Relaxed structures from a DFT study of one added water molecule (whole or as two hydroxyls) in amorphous Ga-Zn oxide (Ga:Zn = 2:1)

They can include metastable forms and reference structures, such as a clean host or a free molecule. Learned potentials proposed many of the starting structures, and made any amorphous part.

A periodic cell (Ga48H2O97Zn24), relaxed in r2SCAN:
171
Lattice="12.7739 0 0 0 12.7739 0 0 0 12.7739" pbc="T T T"
Ga 8.916 1.68 0.038
O 4.792 4.121 0.021
O 5.401 9.938 -0.001
Ga 0.882 4.518 0.167
O 7.284 4.979 0.273
Ga 4.719 11.66 0.314
Ga 9.19 11.483 0.439
O 2.935 11.605 0.624
Ga 3.639 5.542 0.652
Ga 4.205 8.545 0.759
Zn 3.506 2.811 0.892
Zn 1.893 0.42 0.986
O 10.864 7.898 1.024
O 0.047 10.037 1.025
O 9.915 0.254 1.123
Ga 7.113 8.876 1.146
O 12.764 0.93 1.175
Ga 1.944 10.122 1.223
Ga 11.56 6.232 1.313
O 7.752 2.4 1.367
O 7.807 10.614 1.363
Ga 6.289 3.81 1.454
O 2.284 4.356 1.481
O 12.631 3.868 1.809
Zn 8.374 5.812 1.756
O 5.525 12.418 1.808
O 10.149 5.137 1.917
O 8.27 7.737 2.026
O 5.618 8.418 2.12
Ga 11.312 0.703 2.264
O 3.048 8.899 2.326
O 4.907 2.865 2.365
O 4.202 5.883 2.457
Ga 9.855 8.462 2.507
O 10.364 10.194 2.461
O 12.772 6.445 2.672
Ga 6.9 11.594 2.69
O 2.764 0.817 2.793
Ga 11.072 3.81 2.814
O 6.89 5.065 2.822
Ga 12.305 10.604 2.782
O 1.327 11.252 2.753
Zn 4.758 1.022 2.964
Ga 8.44 1.76 3.002
O 10.298 2.145 2.975
Ga 1.04 4.525 3.141
H 2.459 1.673 3.202
Zn 2.95 7.192 3.303
Zn 5.942 6.852 3.376
O 8.205 12.714 3.361
O 11.52 12.199 3.521
Zn 3.957 4.261 3.611
Zn 4.539 9.53 3.647
O 2.228 3.212 3.915
Zn 9.698 11.497 3.85
O 10.254 7.391 4.005
O 12.623 9.162 4.022
O 6.222 10.525 4.005
Ga 12.127 7.342 4.135
O 1.962 5.831 4.217
Ga 2.149 12.116 4.18
O 12.035 4.242 4.331
O 7.501 2.444 4.38
Zn 7.135 4.314 4.619
O 4.43 7.673 4.631
H 5.348 12.069 4.61
O 5.327 0.271 4.714
O 3.467 10.837 4.719
O 7.287 7.594 4.763
O 5.193 4.46 5.159
Zn 7.365 9.493 5.156
Ga 8.889 6.891 5.267
O 9.097 10.38 5.278
O 2.485 0.741 5.398
O 0.738 11.577 5.433
Zn 7.017 0.975 5.521
Ga 1.849 2.519 5.594
O 8.666 5.075 5.608
Ga 0.255 9.824 5.704
O 0.087 1.839 5.85
Ga 1.288 5.841 5.923
O 12.599 6.987 5.877
Ga 11.898 3.465 6.024
O 10.137 2.65 6.265
Ga 12.752 0.12 6.445
Ga 4.298 7.199 6.364
Zn 4.085 0.612 6.478
O 0.977 4.142 6.471
Ga 3.25 10.367 6.465
O 8.253 0.054 6.626
Ga 4.98 3.398 6.601
O 1.742 9.304 6.63
O 10.927 12.521 6.601
Ga 10.189 10.816 6.687
O 3.269 2.792 6.849
O 9.448 7.743 6.806
O 11.594 9.676 6.778
O 5.721 1.67 6.961
O 2.63 6.594 6.976
Ga 9.67 1.093 7.14
Ga 9.321 4.184 7.149
O 4.098 8.899 7.269
O 6.848 9.684 7.344
O 11.217 4.611 7.438
Zn 11.403 7.762 7.354
O 3.519 11.823 7.531
O 5.642 6.904 7.688
Ga 8.426 8.767 7.908
O 5.914 3.97 8.048
Ga 2 8.071 8.039
Zn 7.534 11.6 7.96
O 8.392 2.631 8.229
O 0.503 12.61 8.223
O 9.206 10.429 8.252
Zn 2.361 3.466 8.377
O 8.434 5.333 8.421
Ga 5.593 8.704 8.353
Ga 6.591 5.565 8.559
O 0.242 8.184 8.611
Ga 6.524 2.078 8.667
O 0.671 2.841 8.93
Ga 2.243 12.121 8.865
O 10.32 0.957 8.978
Ga 12.242 4.18 8.969
O 7.024 0.275 9.142
O 10.707 7.223 9.239
O 7.799 7.841 9.36
Ga 11.87 0.021 9.481
O 1.996 10.454 9.613
O 2.761 0.882 9.67
Ga 9.517 2.451 9.72
O 3.276 4.523 9.692
Ga 9.118 6.533 9.683
O 2.697 7.554 9.682
Zn 0.137 9.926 9.722
O 0.423 5.625 9.773
O 11.405 11.066 9.753
O 10.809 3.692 10.011
O 5.083 9.156 10.024
Ga 12.319 7.216 10.095
O 5.539 2.312 10.227
Ga 2.257 5.886 10.338
Zn 9.635 10.568 10.281
O 6.419 5.309 10.454
Zn 1.386 1.905 10.562
O 7.62 10.698 10.564
Zn 4.801 3.996 10.744
Zn 3.081 9.211 10.713
Ga 6.992 12.456 10.855
O 12.567 0.696 11.011
Zn 4.164 1.127 10.964
O 8.33 2.672 11.157
O 12.443 8.614 11.243
Ga 6.439 9.451 11.198
O 9.236 5.606 11.263
Ga 7.836 4.428 11.374
O 5.311 12.448 11.555
Zn 10.792 4.42 11.816
O 0.529 3.111 11.86
O 8.338 0.05 12.056
O 2.187 5.673 12.148
Zn 6.288 6.51 12.089
O 7.273 8.165 12.204
O 10.107 10.277 12.202
Ga 12.159 1.789 12.43
O 2.905 1.542 12.45
O 12.147 5.621 12.479
O 4.546 6.971 12.632
O 2.687 9.074 12.566
O 10.53 2.617 12.67
Ga 11.573 9.24 12.713

A periodic cell (Ga48H2O97Zn24), relaxed in HSE06:
171
Lattice="12.7739 0 0 0 12.7739 0 0 0 12.7739" pbc="T T T"
Ga 8.92 1.68 0.032
O 4.799 4.134 0.017
O 5.393 9.944 0.001
Ga 0.889 4.505 0.174
O 7.287 4.973 0.265
Ga 4.71 11.664 0.31
Ga 9.177 11.489 0.423
O 2.934 11.59 0.639
Ga 3.643 5.541 0.655
Ga 4.211 8.549 0.762
Zn 3.526 2.826 0.896
Zn 1.905 0.417 0.991
O 10.873 7.883 1.024
O 0.052 10.024 1.035
O 9.915 0.248 1.108
Ga 7.123 8.865 1.144
O 12.762 0.915 1.161
Ga 1.947 10.111 1.233
Ga 11.569 6.22 1.323
O 7.765 2.398 1.362
Ga 6.299 3.81 1.449
O 7.813 10.604 1.357
O 2.292 4.359 1.483
Zn 8.386 5.796 1.748
O 12.647 3.865 1.822
O 5.53 12.414 1.797
O 10.163 5.126 1.932
O 8.282 7.725 2.008
O 5.629 8.421 2.115
Ga 11.313 0.689 2.245
O 3.061 8.895 2.326
O 4.931 2.857 2.361
O 4.208 5.876 2.458
Ga 9.862 8.441 2.503
O 10.377 10.165 2.477
O 12.765 6.445 2.683
Ga 6.9 11.588 2.673
O 2.766 0.803 2.811
Ga 11.089 3.8 2.821
O 6.899 5.06 2.813
Ga 12.311 10.591 2.789
O 1.331 11.234 2.766
Zn 4.758 1.009 2.956
Ga 8.456 1.746 2.988
O 10.312 2.136 2.956
Ga 1.055 4.515 3.146
H 2.465 1.656 3.213
Zn 2.969 7.182 3.306
O 8.212 12.703 3.329
Zn 5.95 6.857 3.372
O 11.519 12.188 3.499
Zn 3.979 4.247 3.606
Zn 4.535 9.531 3.657
Zn 9.699 11.484 3.835
O 2.239 3.208 3.917
O 10.255 7.388 4.008
O 12.633 9.159 4.036
O 6.218 10.537 3.997
Ga 12.125 7.346 4.138
O 1.954 5.832 4.212
Ga 2.148 12.106 4.187
O 12.047 4.222 4.338
O 7.543 2.433 4.375
Zn 7.149 4.296 4.604
O 4.434 7.67 4.641
H 5.381 12.068 4.609
O 5.334 0.266 4.715
O 3.458 10.831 4.738
O 7.3 7.607 4.751
O 5.214 4.421 5.151
Zn 7.365 9.505 5.151
Ga 8.888 6.894 5.266
O 9.091 10.401 5.287
O 2.481 0.736 5.402
O 0.731 11.582 5.438
Zn 7.013 0.993 5.524
Ga 1.856 2.514 5.589
O 8.665 5.082 5.608
Ga 0.259 9.83 5.711
O 0.098 1.848 5.874
Ga 1.286 5.849 5.912
O 12.597 6.986 5.875
Ga 11.906 3.466 6.033
O 10.146 2.656 6.284
Ga 4.288 7.225 6.377
Ga 12.755 0.125 6.451
Zn 4.081 0.603 6.478
O 0.992 4.156 6.473
Ga 3.247 10.373 6.483
O 8.253 0.074 6.63
Ga 4.978 3.391 6.604
O 10.931 12.524 6.608
O 1.738 9.318 6.654
Ga 10.189 10.822 6.688
O 3.266 2.801 6.842
O 9.438 7.754 6.799
O 11.588 9.68 6.764
O 5.715 1.669 6.967
O 2.619 6.616 6.969
Ga 9.676 1.095 7.137
Ga 9.321 4.191 7.144
Zn 11.392 7.771 7.346
O 4.111 8.914 7.269
O 6.849 9.685 7.349
O 11.217 4.615 7.435
O 3.504 11.828 7.543
O 5.632 6.908 7.692
Ga 8.424 8.774 7.905
O 5.9 3.972 8.05
Ga 1.973 8.07 8.045
Zn 7.542 11.611 7.956
O 8.381 2.646 8.235
O 9.204 10.432 8.25
O 0.494 12.617 8.229
Zn 2.333 3.562 8.32
O 8.424 5.34 8.406
Ga 5.601 8.705 8.357
Ga 6.583 5.563 8.55
O 0.222 8.197 8.613
Ga 6.518 2.075 8.671
O 0.671 2.888 8.911
Ga 2.231 12.12 8.877
O 10.311 0.966 8.971
Ga 12.226 4.205 8.973
O 7.021 0.276 9.147
O 10.693 7.222 9.234
O 7.799 7.843 9.348
Ga 11.85 0.018 9.472
O 1.982 10.465 9.633
O 2.741 0.862 9.703
Ga 9.511 2.458 9.713
O 3.259 4.553 9.682
Ga 9.106 6.532 9.673
O 2.668 7.563 9.683
Zn 0.13 9.933 9.748
O 0.406 5.645 9.783
O 11.394 11.071 9.758
O 10.805 3.693 10.007
O 5.087 9.152 10.024
Ga 12.299 7.232 10.085
O 5.525 2.313 10.22
Zn 9.63 10.558 10.29
O 6.42 5.306 10.445
Ga 2.241 5.899 10.352
Zn 1.345 1.914 10.502
O 7.615 10.698 10.579
Zn 4.79 4.002 10.719
Zn 3.075 9.215 10.716
Ga 6.986 12.454 10.855
O 12.543 0.711 10.989
Zn 4.156 1.12 10.974
O 8.336 2.678 11.155
O 9.228 5.597 11.244
O 12.419 8.613 11.247
Ga 6.426 9.462 11.208
Ga 7.829 4.426 11.367
O 5.309 12.436 11.551
Zn 10.785 4.416 11.814
O 0.561 3.088 11.877
O 8.329 0.055 12.053
Zn 6.278 6.504 12.085
O 2.186 5.668 12.155
O 7.253 8.166 12.201
O 10.111 10.279 12.213
Ga 12.168 1.784 12.424
O 2.959 1.517 12.501
O 12.149 5.591 12.499
O 4.543 6.972 12.646
O 2.692 9.073 12.573
O 10.536 2.604 12.654
Ga 11.57 9.237 12.728

A periodic cell (Ga48H2O97Zn24), relaxed in r2SCAN:
171
Lattice="12.7739 0 0 0 12.7739 0 0 0 12.7739" pbc="T T T"
O 4.686 4.059 0.039
Ga 8.916 1.631 0.113
Ga 0.767 4.653 0.251
O 7.163 4.969 0.329
Ga 4.711 11.694 0.392
O 2.816 11.801 0.453
Ga 3.585 5.506 0.67
Ga 4.127 8.543 0.742
Ga 9.124 11.447 0.654
Zn 3.314 2.71 0.862
O 12.771 10.095 1.049
O 10.772 7.951 1.065
Ga 1.898 10.218 1.185
O 9.836 0.27 1.293
Ga 7.049 8.993 1.267
H 2.639 0.23 1.391
O 12.725 1.103 1.418
O 7.722 2.386 1.414
Ga 11.441 6.274 1.371
O 7.625 10.737 1.448
Ga 6.21 3.753 1.507
O 2.2 4.364 1.488
Zn 8.265 5.837 1.798
O 2.538 1.098 1.919
O 12.531 4.033 1.859
H 1.539 1.202 1.95
O 10.053 5.176 2.018
O 8.178 7.768 2.108
O 5.531 8.351 2.102
O 5.129 12.307 2.063
O 2.983 8.937 2.275
Ga 11.255 0.75 2.397
O 4.817 2.813 2.371
O 4.142 5.883 2.458
Ga 9.766 8.504 2.55
O 10.268 10.251 2.452
O 12.694 6.551 2.678
O 1.324 11.284 2.746
Ga 12.244 10.661 2.794
Ga 11.017 3.875 2.925
O 6.823 5.03 2.881
Ga 8.41 1.777 3.062
O 10.259 2.211 3.064
Zn 4.443 1.078 3.202
Ga 1.01 4.592 3.191
Ga 6.517 11.846 3.216
Zn 2.933 7.227 3.305
Zn 5.939 6.836 3.427
O 8.151 12.742 3.48
Zn 3.983 4.263 3.593
Zn 4.619 9.434 3.615
O 11.479 12.192 3.619
O 2.237 3.349 3.927
Zn 9.598 11.487 3.888
O 6.333 10.244 4.021
Ga 12.095 7.433 4.149
O 10.221 7.461 4.051
O 12.553 9.274 4.078
O 1.853 5.959 4.238
Ga 2.151 11.852 4.235
O 12.082 4.222 4.402
O 7.649 2.501 4.525
O 5.632 0.221 4.559
O 2.92 0.701 4.723
Zn 7.138 4.33 4.699
O 4.418 7.592 4.67
O 3.498 10.658 4.682
O 7.284 7.498 4.874
O 5.172 4.362 5.178
Ga 8.92 6.864 5.339
Zn 7.437 9.406 5.289
Ga 2.047 2.283 5.355
O 9.154 10.365 5.38
Zn 7.186 0.929 5.544
O 0.855 11.596 5.584
O 8.746 5.041 5.659
Ga 0.256 9.817 5.781
O 0.335 1.794 5.907
O 12.552 7.071 5.887
Ga 1.264 5.959 5.97
Zn 4.411 0.228 6.106
Ga 12.047 3.47 6.104
O 10.336 2.611 6.425
Ga 4.291 7.124 6.417
Ga 3.33 10.166 6.412
O 1.778 9.165 6.545
Ga 0.013 0.119 6.586
Ga 4.97 3.207 6.554
O 0.984 4.275 6.601
O 11 12.541 6.746
O 8.36 0.018 6.767
O 3.228 2.62 6.769
Ga 10.219 10.845 6.785
O 5.746 1.516 6.939
O 9.489 7.737 6.875
O 11.667 9.739 6.951
O 2.622 6.593 7.066
Ga 9.416 4.172 7.198
Ga 9.741 1.101 7.324
O 4.196 8.829 7.315
O 3.476 11.771 7.303
Zn 11.407 7.728 7.42
O 6.927 9.637 7.43
O 11.265 4.682 7.475
O 5.64 6.792 7.73
O 5.986 3.849 7.934
Ga 8.512 8.754 8.032
Zn 2.188 3.628 8.052
Zn 7.564 11.55 8.069
Ga 1.997 8.155 8.163
O 8.485 2.522 8.286
O 0.637 12.613 8.336
Ga 5.703 8.576 8.417
O 9.285 10.418 8.386
O 8.431 5.251 8.48
Ga 6.58 2.004 8.611
Ga 6.577 5.431 8.566
O 0.197 8.029 8.667
Ga 2.303 11.776 8.737
O 0.676 2.828 9.01
Ga 12.208 4.175 9.018
O 7.009 0.232 9.223
O 10.487 0.986 9.177
O 1.99 9.993 9.236
O 10.623 7.237 9.364
O 7.744 7.79 9.392
Zn 0.025 9.805 9.632
Ga 12.065 0.077 9.68
O 2.76 7.424 9.71
O 3.026 4.268 9.778
Ga 9.057 6.468 9.761
Ga 9.53 2.426 9.866
O 0.36 5.578 9.879
O 11.508 11.137 9.904
O 10.736 3.771 10.021
O 5.1 9.103 10.048
O 5.481 2.324 10.068
Ga 12.232 7.151 10.226
O 2.947 12.551 10.193
Ga 2.2 5.828 10.356
Zn 9.679 10.677 10.404
O 6.332 5.242 10.47
Zn 1.711 2.732 10.646
O 7.592 10.685 10.596
Zn 4.309 1.01 10.711
Zn 3.138 9.087 10.702
Zn 4.714 3.913 10.803
Ga 7.059 12.448 10.962
O 8.258 2.645 11.223
O 0.07 0.576 11.287
O 12.397 8.621 11.281
Ga 6.413 9.458 11.267
Ga 7.74 4.392 11.444
O 9.145 5.565 11.354
Zn 1.915 0.059 11.811
O 5.476 12.67 11.833
O 2.897 1.861 11.895
O 0.359 3.257 11.934
Zn 10.767 4.395 11.864
O 8.486 0.014 12.05
Zn 6.223 6.528 12.138
O 2.117 5.687 12.167
O 7.191 8.187 12.32
O 10.074 10.336 12.294
O 12.024 5.729 12.5
O 2.634 9.19 12.524
Ga 12.241 1.797 12.584
O 10.529 2.522 12.574
O 4.442 6.962 12.608
Ga 11.519 9.266 12.745
O 5.28 9.969 12.766

A periodic cell (Ga48H2O97Zn24), relaxed in HSE06:
171
Lattice="12.7739 0 0 0 12.7739 0 0 0 12.7739" pbc="T T T"
O 4.693 4.066 0.039
Ga 8.915 1.635 0.104
Ga 0.769 4.645 0.267
O 7.168 4.96 0.318
Ga 4.712 11.691 0.4
O 2.821 11.796 0.457
Ga 9.108 11.456 0.616
Ga 3.584 5.5 0.674
Ga 4.134 8.543 0.749
Zn 3.315 2.711 0.86
O 10.774 7.937 1.06
O 0.005 10.08 1.056
Ga 1.904 10.212 1.191
O 9.826 0.263 1.281
Ga 7.063 8.974 1.261
H 2.632 0.228 1.39
O 12.715 1.1 1.405
O 7.726 2.38 1.406
Ga 11.444 6.266 1.385
O 7.649 10.707 1.422
Ga 6.211 3.749 1.494
O 2.205 4.359 1.491
Zn 8.274 5.815 1.792
O 2.518 1.092 1.906
H 1.522 1.192 1.928
O 12.546 4.032 1.88
O 10.064 5.165 2.034
O 8.19 7.749 2.095
O 5.543 8.351 2.1
O 5.139 12.308 2.065
O 2.997 8.936 2.278
Ga 11.252 0.736 2.378
O 4.822 2.804 2.356
O 4.138 5.878 2.459
Ga 9.772 8.481 2.545
O 10.294 10.214 2.476
O 12.685 6.555 2.689
Ga 12.248 10.643 2.799
O 1.328 11.269 2.752
Ga 11.029 3.861 2.93
O 6.82 5.02 2.867
Ga 8.42 1.76 3.043
O 10.265 2.2 3.043
Zn 4.441 1.075 3.194
Ga 1.014 4.585 3.207
Ga 6.501 11.86 3.246
Zn 2.942 7.216 3.312
Zn 5.945 6.839 3.424
O 8.145 12.731 3.46
Zn 3.998 4.253 3.586
Zn 4.614 9.432 3.62
O 11.476 12.183 3.595
O 2.244 3.356 3.944
Zn 9.594 11.47 3.866
O 6.321 10.254 4.025
O 10.224 7.455 4.055
O 12.573 9.268 4.088
O 1.836 5.963 4.242
Ga 12.096 7.437 4.156
Ga 2.146 11.845 4.239
O 12.085 4.204 4.409
O 7.68 2.491 4.508
O 5.63 0.234 4.568
O 2.915 0.697 4.716
Zn 7.149 4.311 4.68
O 4.419 7.588 4.678
O 3.49 10.658 4.697
O 7.296 7.504 4.862
O 5.19 4.324 5.168
Ga 8.92 6.863 5.336
Zn 7.434 9.411 5.284
Ga 2.05 2.276 5.353
O 9.14 10.387 5.387
Zn 7.186 0.95 5.547
O 0.847 11.604 5.583
O 8.743 5.046 5.661
Ga 0.26 9.826 5.784
O 0.345 1.799 5.923
O 12.551 7.072 5.89
Ga 1.261 5.965 5.974
Zn 4.403 0.243 6.114
Ga 12.052 3.473 6.112
O 10.339 2.618 6.441
Ga 4.282 7.152 6.428
Ga 3.329 10.177 6.426
Ga 0.01 0.124 6.589
Ga 4.97 3.209 6.562
O 0.979 4.29 6.614
O 1.775 9.191 6.572
O 8.361 0.039 6.774
O 3.228 2.624 6.763
Ga 10.214 10.855 6.782
O 11 12.546 6.75
O 5.747 1.525 6.945
O 9.478 7.746 6.867
O 11.655 9.746 6.925
O 2.613 6.623 7.06
Ga 9.42 4.18 7.193
Ga 9.745 1.108 7.329
O 4.21 8.848 7.314
O 3.468 11.78 7.308
Zn 11.399 7.75 7.407
O 6.927 9.639 7.434
O 11.265 4.678 7.478
O 5.631 6.796 7.732
O 5.971 3.855 7.942
Ga 8.511 8.76 8.025
Zn 2.182 3.621 8.053
Zn 7.568 11.557 8.06
Ga 1.979 8.165 8.173
O 8.479 2.524 8.294
O 0.633 12.616 8.336
Ga 5.712 8.577 8.421
O 9.283 10.42 8.381
O 8.425 5.252 8.469
Ga 6.581 2.002 8.616
Ga 6.574 5.434 8.559
O 0.184 8.053 8.667
Ga 2.298 11.784 8.741
O 0.674 2.844 9.018
Ga 12.207 4.185 9.02
O 6.993 0.224 9.224
O 10.491 0.997 9.175
O 1.99 10.006 9.251
O 10.611 7.246 9.354
O 7.743 7.787 9.373
Ga 12.063 0.083 9.678
Ga 9.051 6.469 9.747
O 2.733 7.426 9.714
Zn 0.037 9.817 9.67
O 3.016 4.281 9.783
Ga 9.533 2.434 9.862
O 0.345 5.596 9.882
O 11.51 11.147 9.899
O 10.741 3.771 10.018
O 5.484 2.323 10.067
O 5.108 9.096 10.05
Ga 12.218 7.169 10.203
O 2.943 12.571 10.182
Ga 2.183 5.831 10.367
Zn 9.687 10.67 10.403
O 6.335 5.24 10.462
O 7.591 10.681 10.613
Zn 4.32 1.006 10.726
Zn 1.712 2.75 10.656
Zn 3.143 9.081 10.706
Zn 4.713 3.913 10.794
Ga 7.053 12.441 10.958
O 8.267 2.655 11.218
O 0.072 0.576 11.28
O 9.144 5.562 11.333
O 12.38 8.615 11.285
Ga 6.406 9.463 11.277
Ga 7.742 4.395 11.434
Zn 1.927 0.065 11.809
O 5.479 12.658 11.839
O 2.906 1.866 11.892
Zn 10.77 4.393 11.859
O 8.479 0.023 12.039
O 0.365 3.252 11.951
Zn 6.21 6.518 12.134
O 2.115 5.675 12.174
O 7.174 8.179 12.314
O 10.09 10.342 12.295
O 12.025 5.706 12.527
O 2.644 9.191 12.532
Ga 12.239 1.791 12.573
O 10.529 2.51 12.559
O 4.435 6.959 12.623
Ga 11.519 9.261 12.759
O 5.275 9.971 12.768
